Relaxed structures: P21212 Pd7Se4(010) on P63/mcm Ti5Si3(10-10)

3 cells of Pd7Se4(010) on 3 of Ti5Si3(10-10), with [101] along [1-213]; the film is strained by +3.8% and −1.5% in the plane and −0.8% along its normal. The learned potential PET-MAD placed the film on the substrate, for up to three pairs of terminations. DFT then relaxed up to 6 Å on each side of the interface, with the rest of the substrate held and the rest of the film rigid, and the same atoms of each slab alone.

The interface (63 Pd, 36 Se, 36 Si and 60 Ti atoms), relaxed in r2SCAN+rVV10:
195
Lattice="5.1035 7.44 0 -10.207 7.44 0 0 0 40.32" pbc="T T F"
Si -3.839 2.916 6.896
Si 1.265 2.915 6.896
Si -1.266 4.529 6.896
Si -3.839 10.355 6.896
Si -6.37 11.969 6.896
Si -1.266 11.969 6.896
Ti -1.284 1.917 6.999
Ti -3.823 5.529 6.998
Ti 1.281 5.529 6.998
Ti -6.388 9.357 6.999
Ti -1.284 9.357 6.999
Ti -3.823 12.969 6.998
Ti -6.378 6.496 8.479
Ti -1.275 6.496 8.479
Ti 3.829 6.496 8.479
Ti -8.932 8.384 8.479
Ti -3.829 8.384 8.479
Ti 1.275 8.384 8.479
Ti -5.104 3.72 9.047
Ti -2.551 3.721 9.04
Ti 0 3.72 9.047
Ti 2.552 3.721 9.04
Ti -5.104 11.16 9.047
Ti -2.551 11.161 9.04
Si -1.277 1.449 9.429
Si -3.827 5.991 9.428
Si 1.276 5.991 9.428
Si -6.381 8.889 9.429
Si -1.277 8.889 9.429
Si -3.827 13.431 9.428
Si 1.278 2.254 10.804
Si -6.379 5.185 10.806
Si -1.275 5.185 10.806
Si -3.825 9.694 10.804
Si 1.279 9.694 10.804
Si -6.379 12.625 10.806
Ti 0 0 11.197
Ti -7.655 7.44 11.196
Ti -5.104 7.44 11.197
Ti -2.551 7.44 11.196
Ti 0 7.44 11.197
Ti 2.552 7.44 11.196
Ti -1.276 2.79 11.713
Ti -3.828 4.65 11.713
Ti 1.276 4.65 11.713
Ti -6.379 10.23 11.713
Ti -1.276 10.23 11.713
Ti -3.828 12.09 11.713
Ti -6.381 5.574 13.341
Si -8.927 6.636 13.329
Si -3.825 6.638 13.318
Si 1.279 6.632 13.332
Si -6.381 8.248 13.326
Si -1.278 8.244 13.322
Si 3.832 8.244 13.334
Ti -3.827 9.313 13.35
Ti 1.278 9.301 13.337
Ti -6.376 13.015 13.346
Ti 1.273 1.871 13.35
Ti -1.271 5.569 13.35
Ti -1.274 2.829 14.901
Ti -3.825 4.607 14.869
Ti 1.287 4.607 14.905
Ti -6.378 10.284 14.884
Ti -1.27 10.27 14.883
Ti -3.831 12.061 14.914
Ti -7.649 7.445 15.467
Ti -5.1 7.439 15.451
Ti -2.551 7.437 15.451
Ti 2.553 7.437 15.478
Ti -0.009 7.451 15.467
Ti -5.09 14.863 15.476
Si 1.266 2.25 15.909
Si -6.379 5.171 15.881
Si -1.261 5.178 15.908
Si -3.812 9.703 15.904
Si 1.276 9.709 15.862
Si -6.387 12.633 15.888
Si -1.228 1.475 17.103
Si -3.819 5.957 17.066
Si 1.226 5.963 17.12
Si -6.354 8.934 17.073
Si -1.323 8.927 17.091
Si -3.785 13.418 17.155
Ti -5.108 11.191 17.64
Ti -2.568 3.69 17.674
Ti 0.029 3.697 17.749
Ti 0.001 11.141 17.663
Ti -7.641 11.17 17.664
Ti -2.546 11.175 17.77
Ti -6.39 6.548 18.09
Ti 1.296 8.373 18.084
Ti -1.292 6.509 18.162
Ti 3.824 6.513 18.2
Ti -8.895 8.37 18.207
Ti -3.822 8.368 18.172
Pd -1.351 1.629 19.389
Pd -3.948 5.695 19.353
Pd 1.441 5.764 19.418
Pd -6.301 9.092 19.369
Pd -1.062 9.095 19.378
Pd -4.131 13.327 19.489
Se -1.359 4.445 19.75
Se 1.599 3.023 19.921
Se -6.153 4.568 19.891
Se -4.082 10.631 19.86
Pd -6.397 11.808 20.002
Pd -3.879 3.039 20.07
Se -2.825 7.631 20.446
Pd -6.913 6.777 20.663
Se 1.381 8.077 20.657
Pd -9.363 8.307 20.877
Pd 3.637 6.827 20.985
Pd -0.683 6.572 21.229
Pd -4.253 9.094 21.847
Pd -2.297 4.341 21.972
Pd -2.816 11.834 21.998
Se 0.87 5.33 22.714
Se -7.753 7.819 22.732
Se -0.877 10.259 22.703
Pd -6.966 12.057 22.725
Pd 1.494 9.457 22.826
Pd -5.441 6.908 22.929
Pd -4.615 13.737 22.889
Se -1.327 1.03 23.175
Pd -0.151 3.197 23.251
Pd -1.933 8.142 23.251
Se -4.816 11.046 23.285
Se -3.232 6.055 23.38
Pd -7.882 9.795 24.115
Pd -6.214 4.677 24.229
Pd 0.587 7.233 24.193
Pd -3.534 4.03 24.675
Pd 3.271 6.51 24.675
Pd -5.235 8.99 24.675
Pd -0.316 1.45 25.537
Se 2.563 4.313 25.515
Pd -2.017 6.41 25.537
Se -5.943 6.793 25.515
Se 0.862 9.273 25.515
Pd -3.718 11.37 25.537
Se -1.142 3.935 25.555
Se -2.844 8.895 25.555
Se -4.545 13.855 25.555
Pd 0.655 5.584 26.366
Pd -7.851 8.064 26.366
Pd -1.046 10.544 26.366
Pd -4.514 5.378 26.879
Pd 2.291 7.858 26.879
Pd -6.215 10.338 26.879
Se 0.864 1.944 27.786
Se -0.837 6.904 27.786
Se -2.538 11.864 27.786
Pd -1.462 2.792 27.853
Pd -3.163 7.752 27.853
Pd -4.865 12.712 27.853
Pd 1.953 4.086 28.327
Pd -6.553 6.566 28.327
Pd 0.252 9.046 28.327
Se -3.638 3.76 28.405
Se 3.166 6.24 28.405
Se -5.34 8.72 28.405
Pd -0.586 5.022 29.265
Pd -9.092 7.502 29.265
Pd -2.287 9.982 29.265
Pd -3.316 5.777 29.759
Pd 3.489 8.257 29.759
Pd -5.017 10.737 29.759
Se -0.896 3.031 30.622
Se -5.715 5.824 30.643
Pd 1.953 5.861 30.605
Se -2.597 7.991 30.622
Pd -6.553 8.341 30.605
Se 1.089 8.305 30.643
Se -7.417 10.784 30.643
Pd 0.251 10.821 30.605
Se -4.299 12.951 30.622
Pd 1.035 1.687 31.46
Pd -0.666 6.647 31.46
Pd -2.368 11.607 31.46
Pd -2.377 4.491 31.95
Pd 4.428 6.971 31.95
Pd -4.078 9.451 31.95
Pd -5.333 7.021 32.764
Pd 1.472 9.501 32.764
Pd -7.034 11.981 32.764
Se 0.865 5.377 32.914
Se -7.641 7.857 32.914
Se -0.836 10.337 32.914
Pd -0.296 3.258 33.167
Pd -1.998 8.218 33.167
Pd -3.699 13.178 33.167
Se -1.516 1.175 33.506
Se -3.217 6.135 33.506
Se -4.918 11.095 33.506

The strained slab of P21212 Pd7Se4(010) alone (63 Pd and 36 Se atoms), relaxed in r2SCAN+rVV10:
99
Lattice="5.1035 7.44 0 -10.207 7.44 0 0 0 28" pbc="T T F"
Se -2.248 3.953 6.83
Se 1.564 2.519 7.165
Se -1.489 11.996 7.244
Se -5.483 11.53 7.391
Se 0.973 8.288 7.48
Se -3.019 7.576 7.731
Pd 2.49 4.651 7.935
Pd -4.395 3.303 7.991
Pd -4.938 6.104 8.034
Pd -1.994 1.905 8.115
Pd -0.168 4.026 8.2
Pd -7.695 6.728 8.196
Pd -1.586 9.485 8.243
Pd -6.635 9.504 8.587
Pd -0.703 6.904 8.719
Pd -3.375 11.549 8.694
Pd -5.399 13.536 8.773
Pd 0.569 1.309 9.017
Pd -2.555 5.032 8.983
Pd 2.197 7.057 9.259
Pd -4.076 9.019 9.413
Se 0.767 5.274 10.212
Se -7.627 7.87 10.327
Se -0.62 10.326 10.361
Pd -5.372 6.963 10.523
Pd 1.68 9.511 10.513
Pd -7.034 11.922 10.512
Se -1.22 0.902 10.732
Pd -0.496 3.243 10.871
Pd -1.829 8.247 10.894
Se -4.792 10.954 10.882
Pd -3.572 13.152 10.89
Se -3.13 6.115 11.02
Pd -6.194 4.753 11.819
Pd 0.628 7.234 11.785
Pd -7.963 9.738 11.831
Pd -3.45 4.034 12.309
Pd 3.354 6.514 12.309
Pd -5.152 8.994 12.309
Se 2.647 4.316 13.149
Se -5.859 6.796 13.149
Se 0.946 9.276 13.149
Pd -0.232 1.454 13.17
Se -1.059 3.938 13.189
Pd -1.933 6.414 13.17
Se -2.76 8.898 13.189
Pd -3.635 11.374 13.17
Se -4.461 13.858 13.189
Pd 0.739 5.588 14
Pd -7.767 8.068 14
Pd -0.962 10.548 14
Pd -4.43 5.381 14.512
Pd 2.374 7.861 14.512
Pd -6.131 10.341 14.512
Se 0.948 1.948 15.42
Se -0.754 6.908 15.42
Se -2.455 11.868 15.42
Pd -1.378 2.796 15.487
Pd -3.08 7.756 15.487
Pd -4.781 12.716 15.487
Se -3.555 3.764 16.038
Pd 2.037 4.089 15.96
Se 3.25 6.244 16.038
Pd -6.469 6.569 15.96
Se -5.256 8.724 16.038
Pd 0.336 9.05 15.96
Pd -0.502 5.026 16.899
Pd -9.008 7.505 16.899
Pd -2.204 9.986 16.899
Pd -3.232 5.78 17.392
Pd 3.572 8.26 17.392
Pd -4.934 10.74 17.392
Pd 2.036 5.865 18.238
Pd -6.47 8.345 18.238
Pd 0.335 10.825 18.238
Se -0.812 3.034 18.255
Se -5.632 5.828 18.277
Se -2.514 7.994 18.255
Se 1.173 8.308 18.277
Se -7.333 10.788 18.277
Se -4.215 12.954 18.255
Pd 1.119 1.69 19.094
Pd -0.583 6.65 19.094
Pd -2.284 11.61 19.094
Pd -2.293 4.495 19.584
Pd 4.511 6.974 19.584
Pd -3.995 9.454 19.584
Pd -5.249 7.025 20.397
Pd 1.556 9.505 20.397
Pd -6.95 11.985 20.397
Se 0.949 5.381 20.547
Se -7.557 7.861 20.547
Se -0.752 10.341 20.547
Pd -0.213 3.261 20.8
Pd -1.914 8.221 20.8
Pd -3.615 13.181 20.8
Se -1.432 1.179 21.139
Se -3.133 6.139 21.139
Se -4.835 11.099 21.139

The interface (63 Pd, 36 Se, 36 Si and 60 Ti atoms), relaxed in r2SCAN+rVV10:
195
Lattice="5.1035 7.44 0 -10.207 7.44 0 0 0 40.32" pbc="T T F"
Si -3.839 2.916 6.725
Si 1.265 2.915 6.725
Si -1.266 4.529 6.726
Si -3.839 10.355 6.725
Si -6.37 11.969 6.726
Si -1.266 11.969 6.726
Ti -1.284 1.917 6.829
Ti -3.823 5.529 6.828
Ti 1.281 5.529 6.828
Ti -6.388 9.357 6.829
Ti -1.284 9.357 6.829
Ti -3.823 12.969 6.828
Ti -6.378 6.496 8.308
Ti -1.275 6.496 8.308
Ti 3.829 6.496 8.308
Ti -8.932 8.384 8.308
Ti -3.829 8.384 8.308
Ti 1.275 8.384 8.308
Ti -5.104 3.72 8.877
Ti -2.551 3.721 8.869
Ti 0 3.72 8.877
Ti 2.552 3.721 8.869
Ti -5.104 11.16 8.877
Ti -2.551 11.161 8.869
Si -1.277 1.449 9.259
Si -3.827 5.991 9.258
Si 1.276 5.991 9.258
Si -6.381 8.889 9.259
Si -1.277 8.889 9.259
Si -3.827 13.431 9.258
Si 1.278 2.254 10.634
Si -6.379 5.185 10.635
Si -1.275 5.185 10.635
Si -3.825 9.694 10.634
Si 1.279 9.694 10.634
Si -6.379 12.625 10.635
Ti 0 0 11.026
Ti -7.655 7.44 11.026
Ti -5.104 7.44 11.026
Ti -2.551 7.44 11.026
Ti 0 7.44 11.026
Ti 2.552 7.44 11.026
Ti -1.276 2.79 11.543
Ti -3.828 4.65 11.543
Ti 1.276 4.65 11.543
Ti -6.379 10.23 11.543
Ti -1.276 10.23 11.543
Ti -3.828 12.09 11.543
Si -8.933 6.647 13.147
Ti 1.274 1.884 13.178
Ti -6.381 5.579 13.16
Ti -1.275 5.564 13.173
Si -3.821 6.627 13.157
Si 1.278 6.639 13.169
Si -6.39 8.248 13.155
Si -1.27 8.237 13.161
Si 3.825 8.241 13.154
Ti -3.836 9.294 13.153
Ti 1.277 9.313 13.181
Ti -6.384 13.008 13.18
Ti -1.277 2.813 14.707
Ti -3.828 4.636 14.746
Ti -6.417 10.269 14.721
Ti -1.292 10.251 14.708
Ti -3.843 12.061 14.679
Ti 1.285 4.638 14.762
Ti -10.198 7.437 15.289
Ti -7.661 7.437 15.291
Ti -5.11 7.415 15.29
Ti -2.558 7.443 15.306
Ti 0.005 7.447 15.328
Ti 2.564 7.471 15.317
Si -3.912 9.721 15.647
Si 1.263 2.296 15.73
Si -1.265 5.14 15.696
Si -6.424 5.168 15.676
Si 1.286 9.723 15.731
Si -6.403 12.602 15.736
Si -6.368 8.928 16.937
Si -1.218 1.534 16.998
Si 1.324 5.979 16.995
Si -1.251 8.935 17.038
Si -3.816 13.353 16.986
Si -3.857 5.963 17.074
Ti -2.604 11.099 17.405
Ti -0.045 11.187 17.463
Ti -2.567 3.728 17.578
Ti 0.01 3.76 17.647
Ti -5.107 11.154 17.624
Ti -7.645 11.138 17.661
Ti -1.295 6.488 17.838
Ti -3.837 8.416 17.83
Ti 3.938 6.582 17.892
Ti -8.846 8.297 17.863
Ti -6.399 6.518 17.956
Ti 1.271 8.412 18.027
Pd 1.695 5.831 19.318
Pd -6.275 8.994 19.276
Se 1.05 2.45 19.644
Se -1.795 11.953 19.592
Se -5.988 12.49 19.791
Se -2.374 2.723 19.883
Pd -4.532 3.713 19.856
Se -0.324 7.298 19.937
Pd -3.69 10.328 19.921
Pd -1.326 4.968 20.037
Pd -10.038 7.477 20.137
Se -4.094 7.825 20.169
Pd -7.294 6.67 20.71
Pd 2.181 8.123 21.171
Pd 1.04 4.122 21.309
Pd -0.665 9.196 21.307
Pd -6.417 10.75 21.468
Pd -4.653 5.908 21.598
Se -7.112 8.552 22.274
Pd -1.526 3.144 22.422
Pd -3.12 8.318 22.413
Pd -4.926 13.105 22.397
Se -0.693 0.702 22.5
Se -2.295 5.623 22.473
Se 1.468 6.144 22.479
Se -4.053 10.74 22.53
Se -0.27 11.189 22.559
Pd -2.25 12.437 23.163
Pd 1.172 2.29 23.286
Pd -0.507 7.324 23.297
Pd 1.123 9.605 23.739
Pd 2.819 4.659 23.771
Pd -5.764 7.175 23.759
Se -0.328 3.692 24.673
Pd -2.654 4.54 24.74
Pd 4.151 7.02 24.74
Se -2.029 8.652 24.673
Pd -4.355 9.5 24.74
Se -3.73 13.612 24.673
Pd 0.762 5.833 25.213
Pd -7.744 8.313 25.213
Pd -0.94 10.793 25.213
Se -4.83 5.507 25.291
Se 1.975 7.987 25.291
Se -6.531 10.467 25.291
Pd -0.1 1.812 26.16
Pd -1.801 6.772 26.16
Pd -3.502 11.732 26.16
Pd -2.808 2.568 26.667
Pd -4.509 7.528 26.667
Pd -6.21 12.488 26.667
Se -2.102 4.772 27.503
Se 1.608 5.145 27.549
Pd -6.035 5.152 27.525
Se 4.703 7.252 27.503
Se -6.898 7.625 27.549
Pd 0.77 7.631 27.525
Se -3.803 9.732 27.503
Pd -7.736 10.111 27.525
Se -0.094 10.105 27.549
Pd -0.201 3.495 28.365
Pd -1.902 8.455 28.365
Pd -3.603 13.415 28.365
Pd -3.527 6.174 28.847
Pd 3.278 8.654 28.847
Pd -5.228 11.134 28.847
Pd -4.871 3.796 29.746
Pd 1.934 6.276 29.746
Pd -6.572 8.755 29.746
Se 1.326 2.242 29.791
Se -0.375 7.202 29.791
Se -2.076 12.162 29.791
Pd -1.466 5.034 30.337
Pd -9.972 7.514 30.337
Pd -3.167 9.994 30.337
Se -2.714 2.825 30.366
Se -4.415 7.785 30.366
Se -6.117 12.745 30.366
Pd 1.135 4.167 31.292
Pd -7.371 6.647 31.292
Pd -0.566 9.127 31.292
Pd -4.503 5.639 31.651
Pd 2.301 8.118 31.651
Pd -6.204 10.598 31.651
Pd -1.366 3.079 32.484
Pd -3.067 8.039 32.484
Pd -4.768 12.999 32.484
Se -0.419 0.705 32.68
Se -2.12 5.665 32.68
Se -3.821 10.625 32.68
Se 1.484 6.078 32.798
Se -7.022 8.558 32.798
Se -0.217 11.038 32.798
Pd 1.216 2.407 33.276
Pd -0.485 7.367 33.276
Pd -2.186 12.327 33.276
Pd 2.982 4.486 33.669
Pd -5.524 6.966 33.669
Pd 1.281 9.446 33.669

The strained slab of P21212 Pd7Se4(010) alone (63 Pd and 36 Se atoms), relaxed in r2SCAN+rVV10:
99
Lattice="5.1035 7.44 0 -10.207 7.44 0 0 0 28" pbc="T T F"
Se 1.406 2.153 6.947
Se -0.296 7.112 6.946
Se -1.998 12.073 6.947
Pd -4.822 3.809 7.261
Pd 1.984 6.288 7.261
Pd -6.521 8.768 7.261
Se -2.574 2.907 7.525
Se -4.274 7.867 7.525
Se -5.976 12.827 7.524
Pd -1.37 5.066 7.668
Pd -9.876 7.547 7.668
Pd -3.072 10.026 7.668
Pd 1.13 4.015 8.468
Pd -7.376 6.496 8.468
Pd -0.572 8.975 8.468
Pd -4.717 5.893 8.946
Pd 2.088 8.373 8.945
Pd -6.418 10.853 8.945
Se -0.641 0.775 9.832
Pd -1.517 3.249 9.845
Se -2.342 5.735 9.832
Se 1.399 6.108 9.772
Pd -3.217 8.209 9.846
Se -7.106 8.588 9.772
Se -4.043 10.695 9.832
Se -0.302 11.067 9.772
Pd -4.919 13.169 9.845
Pd 1.187 2.391 10.652
Pd -0.514 7.351 10.652
Pd -2.215 12.311 10.652
Pd 2.791 4.697 11.146
Pd -5.715 7.177 11.147
Pd 1.089 9.657 11.147
Se -0.316 3.722 12.053
Pd -2.642 4.571 12.119
Pd 4.162 7.05 12.119
Se -2.018 8.682 12.053
Pd -4.344 9.53 12.119
Se -3.719 13.642 12.053
Pd 0.773 5.864 12.593
Pd -7.733 8.344 12.593
Pd -0.928 10.824 12.593
Se -4.819 5.538 12.671
Se 1.986 8.018 12.671
Se -6.52 10.498 12.671
Pd -0.088 1.843 13.54
Pd -1.79 6.803 13.54
Pd -3.491 11.763 13.54
Pd -2.796 2.599 14.046
Pd -4.498 7.559 14.046
Pd -6.199 12.519 14.046
Se -2.091 4.803 14.883
Pd -6.023 5.182 14.905
Se 1.619 5.176 14.928
Se 4.714 7.282 14.883
Se -6.887 7.656 14.928
Pd 0.781 7.662 14.905
Se -3.792 9.762 14.883
Pd -7.725 10.142 14.905
Se -0.082 10.136 14.928
Pd -0.189 3.526 15.745
Pd -1.89 8.486 15.745
Pd -3.591 13.446 15.745
Pd -3.516 6.204 16.226
Pd 3.289 8.684 16.226
Pd -5.217 11.164 16.226
Pd -4.86 3.826 17.126
Pd 1.945 6.306 17.126
Pd -6.561 8.786 17.126
Se 1.338 2.272 17.171
Se -0.363 7.232 17.171
Se -2.065 12.192 17.171
Se -2.703 2.856 17.746
Pd -1.454 5.065 17.717
Pd -9.96 7.545 17.717
Se -4.404 7.816 17.746
Pd -3.155 10.025 17.717
Se -6.105 12.775 17.746
Pd 1.147 4.198 18.672
Pd -7.359 6.678 18.672
Pd -0.555 9.158 18.672
Pd -4.492 5.669 19.03
Pd 2.313 8.149 19.03
Pd -6.193 10.629 19.03
Pd -1.355 3.11 19.864
Pd -3.056 8.07 19.864
Pd -4.757 13.03 19.864
Se -0.407 0.736 20.06
Se -2.108 5.696 20.06
Se -3.81 10.656 20.06
Se 1.496 6.109 20.178
Se -7.01 8.589 20.178
Se -0.205 11.069 20.178
Pd 1.228 2.437 20.656
Pd -0.474 7.397 20.656
Pd -2.175 12.357 20.656
Pd 2.993 4.517 21.049
Pd -5.513 6.997 21.049
Pd 1.292 9.477 21.049

The interface (63 Pd, 36 Se, 36 Si and 60 Ti atoms), relaxed in r2SCAN+rVV10:
195
Lattice="5.1035 7.44 0 -10.207 7.44 0 0 0 40.32" pbc="T T F"
Ti -6.381 6.434 6.908
Ti -1.278 6.434 6.908
Ti 3.826 6.434 6.908
Ti -8.931 8.451 6.909
Ti -3.827 8.451 6.909
Ti 1.276 8.451 6.909
Ti -5.101 3.72 7.337
Ti -2.555 3.721 7.334
Ti 0.002 3.72 7.337
Ti 2.549 3.721 7.334
Ti -5.101 11.16 7.337
Ti -2.555 11.161 7.334
Si -1.275 1.453 7.553
Si -3.828 5.988 7.557
Si 1.275 5.988 7.557
Si -6.378 8.893 7.553
Si -1.275 8.893 7.553
Si -3.828 13.428 7.557
Si 1.278 2.285 9.099
Si -6.379 5.155 9.098
Si -1.275 5.155 9.098
Si -3.825 9.725 9.099
Si 1.278 9.725 9.099
Si -6.378 12.595 9.098
Ti 0 0.001 9.396
Ti -7.655 7.44 9.395
Ti -5.104 7.441 9.396
Ti -2.551 7.44 9.395
Ti 0 7.441 9.396
Ti 2.552 7.44 9.395
Ti -1.276 2.781 9.98
Ti -3.828 4.658 9.98
Ti 1.276 4.658 9.98
Ti -6.379 10.221 9.98
Ti -1.276 10.221 9.98
Ti -3.828 12.098 9.98
Ti 1.276 1.86 11.567
Ti -6.379 5.58 11.567
Ti -1.276 5.58 11.567
Ti 3.828 5.58 11.567
Si -8.931 6.638 11.567
Si -3.828 6.638 11.567
Si 1.276 6.638 11.567
Si -6.379 8.242 11.567
Si -1.276 8.242 11.567
Si 3.828 8.242 11.567
Ti -3.828 9.3 11.567
Ti 1.276 9.3 11.567
Ti -1.275 2.778 13.179
Ti -3.825 4.64 13.16
Ti 1.297 4.654 13.173
Ti -6.388 10.223 13.187
Ti -1.28 10.215 13.168
Ti -3.817 12.085 13.168
Ti 0.003 0.011 13.704
Ti -7.655 7.442 13.71
Ti -5.107 7.433 13.714
Ti -2.557 7.424 13.704
Ti 0 7.438 13.7
Ti 2.557 7.435 13.719
Si 1.279 2.284 14.088
Si -6.378 5.155 14.062
Si -1.25 5.159 14.082
Si -3.832 9.699 14.082
Si 1.275 9.702 14.066
Si -6.357 12.615 14.089
Si -1.266 1.456 15.512
Si -3.829 5.957 15.48
Si 1.249 5.979 15.492
Si -6.392 8.893 15.519
Si -1.281 8.87 15.478
Si -3.85 13.421 15.469
Ti -2.557 3.703 15.849
Ti 0.013 3.712 15.936
Ti 2.554 3.746 15.911
Ti -2.539 11.143 15.855
Ti 0.002 11.134 15.855
Ti -5.104 11.154 15.897
Ti -6.386 6.443 16.314
Ti 1.281 8.37 16.326
Ti -1.287 6.485 16.363
Ti 3.792 6.532 16.384
Ti -3.849 8.329 16.362
Ti -8.925 8.389 16.36
Si -1.275 4.461 17.94
Si -3.861 10.314 17.908
Si -3.796 2.807 17.978
Si 1.244 2.966 18.035
Ti -3.854 5.5 18.01
Ti -1.265 9.15 18.008
Si -1.235 11.871 17.992
Si -6.295 12.018 17.965
Ti -3.756 12.989 17.96
Ti -1.279 1.737 18.095
Ti 1.252 5.805 18.056
Ti -6.405 9.352 18.098
Pd -6.249 6.781 18.863
Pd -8.784 8.119 18.942
Pd -1.358 6.512 19.084
Pd -3.807 8.236 19.113
Pd 4.123 6.553 19.207
Pd -2.731 11.05 19.743
Pd -2.443 3.723 19.85
Pd 2.487 4.222 19.815
Pd -0.025 10.825 19.844
Se 2.819 8.399 20.334
Se 0.315 2.988 20.411
Se -3.693 6.056 20.447
Se -5.606 9.993 20.386
Se -3.164 13.452 20.376
Se -0.885 8.489 20.509
Pd 1.001 6.682 20.563
Pd -5.931 5.464 21.386
Pd -7.873 9.281 21.369
Pd -0.692 4.812 21.67
Pd -9.766 7.248 21.746
Pd -2.782 9.41 21.814
Pd -2.395 2.475 22.64
Se 2.076 5.649 22.578
Se 0.378 10.704 22.565
Pd -5.856 12.241 22.638
Pd -4.086 7.21 22.771
Se -6.427 8.01 22.832
Pd -0.636 8.52 23.211
Se -3.697 11.219 23.207
Pd 1.109 3.495 23.279
Pd -7.717 5.997 23.267
Se -1.82 6.31 23.264
Se -0.299 1.426 23.355
Pd 1.858 7.58 24.069
Pd -5.021 5.045 24.154
Pd -6.624 10.015 24.168
Pd -2.301 4.311 24.64
Pd 4.503 6.791 24.64
Pd -4.003 9.271 24.64
Pd 0.917 1.731 25.501
Se 0.09 4.215 25.519
Se -8.416 6.696 25.519
Pd -0.784 6.691 25.501
Se -4.71 7.074 25.48
Se -1.611 9.175 25.519
Se 2.095 9.554 25.48
Pd -2.486 11.651 25.501
Se -6.411 12.034 25.48
Pd 1.888 5.865 26.33
Pd -6.618 8.345 26.33
Pd 0.187 10.825 26.33
Pd -3.281 5.659 26.843
Pd 3.524 8.138 26.843
Pd -4.982 10.618 26.843
Pd -0.229 3.073 27.817
Se -6.409 4.705 27.75
Se 0.395 7.185 27.75
Pd -1.931 8.033 27.817
Se -8.11 9.665 27.75
Pd -3.632 12.993 27.817
Pd -5.32 6.847 28.291
Pd 1.485 9.327 28.291
Pd -7.021 11.807 28.291
Se -2.406 4.041 28.369
Se 4.399 6.521 28.369
Se -4.107 9.001 28.369
Pd 0.647 5.303 29.229
Pd -7.859 7.783 29.229
Pd -1.054 10.263 29.229
Pd -0.382 1.098 29.723
Pd -2.083 6.058 29.723
Pd -3.785 11.018 29.723
Se 0.337 3.312 30.586
Pd -3.619 3.662 30.569
Se -4.483 6.105 30.608
Pd 3.185 6.142 30.569
Se -1.365 8.272 30.586
Pd -5.321 8.622 30.569
Se 2.322 8.585 30.608
Se -6.184 11.065 30.608
Se -3.066 13.232 30.586
Pd 0.567 6.927 31.424
Pd -7.939 9.408 31.424
Pd -1.135 11.887 31.424
Pd -1.144 4.772 31.914
Pd -9.65 7.252 31.914
Pd -2.846 9.732 31.914
Pd -2.399 2.342 32.728
Pd -4.1 7.302 32.728
Pd -5.801 12.262 32.728
Se 2.098 5.658 32.878
Se -6.408 8.138 32.878
Se 0.397 10.618 32.878
Pd 0.937 3.539 33.131
Pd -7.569 6.019 33.131
Pd -0.765 8.498 33.131
Se -0.283 1.456 33.47
Se -1.984 6.416 33.47
Se -3.686 11.376 33.47
